Relaxed crystal structures

RbN (C2/m), relaxed in r2SCAN:
{"group": "C2/m", "cell": {"a": 9.122, "b": 4.943, "c": 5.661, "beta": 126.88}, "sites": [["Rb", "4i", 0.245, 0, 0.2333], ["N", "4i", 0.4629, 0, 0.8647]]}

RbN (Immm), relaxed in r2SCAN:
{"group": "Immm", "cell": {"a": 4.519, "b": 7.352, "c": 6.094}, "sites": [["Rb", "4g", 0, 0.2448, 0], ["N", "4i", 0, 0, 0.3968]]}

RbN (P-62m), relaxed in r2SCAN:
{"group": "P-62m", "cell": {"a": 7.708, "c": 5.5}, "sites": [["Rb", "3f", 0.2742, 0, 0], ["Rb", "3g", 0.611, 0, 0.5], ["N", "2e", 0, 0, 0.3843], ["N", "4h", "1/3", "2/3", 0.1158]]}

RbN2 (Immm), relaxed in r2SCAN:
{"group": "Immm", "cell": {"a": 4.189, "b": 5.485, "c": 6.042}, "sites": [["Rb", "2a", 0, 0, 0], ["N", "4h", 0, 0.1069, 0.5]]}

RbN (Pmmm), relaxed in r2SCAN:
{"group": "Pmmm", "cell": {"a": 4.228, "b": 4.516, "c": 7.06}, "sites": [["Rb", "1f", 0.5, 0.5, 0], ["Rb", "1c", 0, 0, 0.5], ["N", "2q", 0, 0, 0.0843]]}

RbN (C2/m), relaxed in r2SCAN:
{"group": "C2/m", "cell": {"a": 6.194, "b": 7.006, "c": 27.561, "beta": 92.74}, "sites": [["Rb", "4i", 0.231, 0, 0.0567], ["Rb", "4i", 0.7107, 0, 0.1624], ["Rb", "4i", 0.232, 0, 0.2782], ["Rb", "4i", 0.7473, 0, 0.4252], ["N", "8j", 0.2313, 0.4169, 0.0532], ["N", "8j", 0.7101, 0.4158, 0.1666]]}

RbN (C2/m), relaxed in r2SCAN:
{"group": "C2/m", "cell": {"a": 6.191, "b": 7.023, "c": 70.557, "beta": 91.51}, "sites": [["Rb", "4i", 0.239, 0, 0.0217], ["Rb", "4i", 0.7062, 0, 0.0654], ["Rb", "4i", 0.2036, 0, 0.1083], ["Rb", "4i", 0.645, 0, 0.1519], ["Rb", "4i", 0.1474, 0, 0.1941], ["Rb", "4i", 0.6548, 0, 0.2391], ["Rb", "4i", 0.153, 0, 0.2961], ["Rb", "4i", 0.6737, 0, 0.3541], ["Rb", "4i", 0.2099, 0, 0.4125], ["Rb", "4i", 0.7364, 0, 0.4709], ["N", "8j", 0.2395, 0.4169, 0.0218], ["N", "8j", 0.7049, 0.4169, 0.065], ["N", "8j", 0.2086, 0.4168, 0.109], ["N", "8j", 0.6412, 0.4172, 0.1512], ["N", "8j", 0.1471, 0.4162, 0.1952]]}

RbN (I41/amd), relaxed in r2SCAN:
{"group": "I4_1/amd", "origin": 1, "cell": {"a": 6.208, "c": 14.799}, "sites": [["Rb", "8e", 0, 0, 0.2344], ["N", "8e", 0, 0, 0.0399]]}

RbN3 (I4/mcm), no spin, relaxed in r2SCAN:
{"group": "I4/mcm", "cell": {"a": 6.313, "c": 7.481}, "sites": [["Rb", "4a", 0, 0, 0.25], ["N", "4d", 0, 0.5, 0], ["N", "8h", 0.1318, 0.6318, 0]]}

RbN (P4/nmm), relaxed in r2SCAN:
{"group": "P4/nmm", "origin": 2, "cell": {"a": 4.41, "c": 30.23}, "sites": [["Rb", "2c", 0.25, 0.25, 0.0581], ["Rb", "2c", 0.25, 0.25, 0.2895], ["Rb", "2c", 0.25, 0.25, 0.5703], ["Rb", "2c", 0.25, 0.25, 0.8299], ["N", "2c", 0.25, 0.25, 0.1535], ["N", "2c", 0.25, 0.25, 0.1925], ["N", "2c", 0.25, 0.25, 0.9239], ["N", "2c", 0.25, 0.25, 0.9624]]}

RbCl (Fm-3m), no spin, relaxed in r2SCAN:
{"group": "Fm-3m", "cell": {"a": 6.615}, "sites": [["Rb", "4a", 0, 0, 0], ["Cl", "4b", 0.5, 0.5, 0.5]]}

Rb2N2Cl (Pmmm), relaxed in r2SCAN:
{"group": "Pmmm", "cell": {"a": 4.434, "b": 4.674, "c": 6.992}, "sites": [["Rb", "1f", 0.5, 0.5, 0], ["Rb", "1c", 0, 0, 0.5], ["N", "2q", 0, 0, 0.084], ["Cl", "1h", 0.5, 0.5, 0.5]]}

RbN (P4/nmm), relaxed in r2SCAN:
{"group": "P4/nmm", "origin": 2, "cell": {"a": 4.415, "c": 76.326}, "sites": [["Rb", "2c", 0.25, 0.25, 0.0227], ["Rb", "2c", 0.25, 0.25, 0.9318], ["Rb", "2c", 0.25, 0.25, 0.1137], ["Rb", "2c", 0.25, 0.25, 0.8406], ["Rb", "2c", 0.25, 0.25, 0.204], ["Rb", "2c", 0.25, 0.25, 0.7484], ["Rb", "2c", 0.25, 0.25, 0.3069], ["Rb", "2c", 0.25, 0.25, 0.638], ["Rb", "2c", 0.25, 0.25, 0.4172], ["Rb", "2c", 0.25, 0.25, 0.5276], ["N", "2c", 0.25, 0.25, 0.9848], ["N", "2c", 0.25, 0.25, 0.9695], ["N", "2c", 0.25, 0.25, 0.0604], ["N", "2c", 0.25, 0.25, 0.0757], ["N", "2c", 0.25, 0.25, 0.894], ["N", "2c", 0.25, 0.25, 0.8787], ["N", "2c", 0.25, 0.25, 0.1514], ["N", "2c", 0.25, 0.25, 0.1667], ["N", "2c", 0.25, 0.25, 0.8024], ["N", "2c", 0.25, 0.25, 0.787]]}

RbN (Immm), relaxed in r2SCAN+rVV10:
{"group": "Immm", "cell": {"a": 4.444, "b": 7.309, "c": 6.063}, "sites": [["Rb", "4g", 0, 0.2426, 0], ["N", "4i", 0, 0, 0.3964]]}

RbN (C2/m), relaxed in r2SCAN+rVV10:
{"group": "C2/m", "cell": {"a": 6.116, "b": 6.921, "c": 26.889, "beta": 90.58}, "sites": [["Rb", "4i", 0.1558, 0, 0.0551], ["Rb", "4i", 0.727, 0, 0.159], ["Rb", "4i", 0.2389, 0, 0.2764], ["Rb", "4i", 0.7464, 0, 0.425], ["N", "8j", 0.1421, 0.4162, 0.0478], ["N", "8j", 0.731, 0.4146, 0.1636]]}

RbN (P21/m), relaxed in r2SCAN:
{"group": "P2_1/m", "cell": {"a": 4.766, "b": 6.132, "c": 42.182, "beta": 92.5}, "sites": [["Rb", "2e", 0.0258, 0.25, 0.186], ["Rb", "2e", 0.1565, 0.25, 0.3152], ["Rb", "2e", 0.2231, 0.25, 0.4632], ["Rb", "2e", 0.2858, 0.25, 0.6106], ["Rb", "2e", 0.3756, 0.25, 0.7612], ["Rb", "2e", 0.5407, 0.25, 0.8671], ["Rb", "2e", 0.6963, 0.25, 0.9748], ["Rb", "2e", 0.8586, 0.25, 0.0811], ["N", "2e", 0.0221, 0.25, 0.9125], ["N", "2e", 0.0502, 0.25, 0.824], ["N", "2e", 0.1776, 0.25, 0.0184], ["N", "2e", 0.2154, 0.25, 0.9304], ["N", "2e", 0.3443, 0.25, 0.1257], ["N", "2e", 0.3696, 0.25, 0.0365], ["N", "2e", 0.5349, 0.25, 0.1441], ["N", "2e", 0.8559, 0.25, 0.8056]]}

RbN (P-1), relaxed in r2SCAN:
{"group": "P-1", "cell": {"a": 4.735, "b": 4.776, "c": 61.692, "alpha": 92.98, "beta": 90.48, "gamma": 119.59}, "sites": [["Rb", "1a", 0, 0, 0], ["Rb", "1b", 0, 0, 0.5], ["Rb", "2i", 0.2934, 0.5721, 0.0543], ["Rb", "2i", 0.5886, 0.1451, 0.1085], ["Rb", "2i", 0.8824, 0.7181, 0.1632], ["Rb", "2i", 0.1748, 0.2908, 0.2173], ["Rb", "2i", 0.8838, 0.7404, 0.2897], ["Rb", "2i", 0.5878, 0.1663, 0.3597], ["Rb", "2i", 0.2842, 0.5932, 0.4299], ["N", "2i", 0.7051, 0.4033, 0.0224], ["N", "2i", 0.5891, 0.1696, 0.032], ["N", "2i", -0.0015, 0.9757, 0.0768], ["N", "2i", 0.8836, 0.7424, 0.0863], ["N", "2i", 0.2924, 0.5471, 0.1308], ["N", "2i", 0.1769, 0.3139, 0.1403], ["N", "2i", 0.5875, 0.1191, 0.1856], ["N", "2i", 0.4675, 0.8828, 0.1952]]}
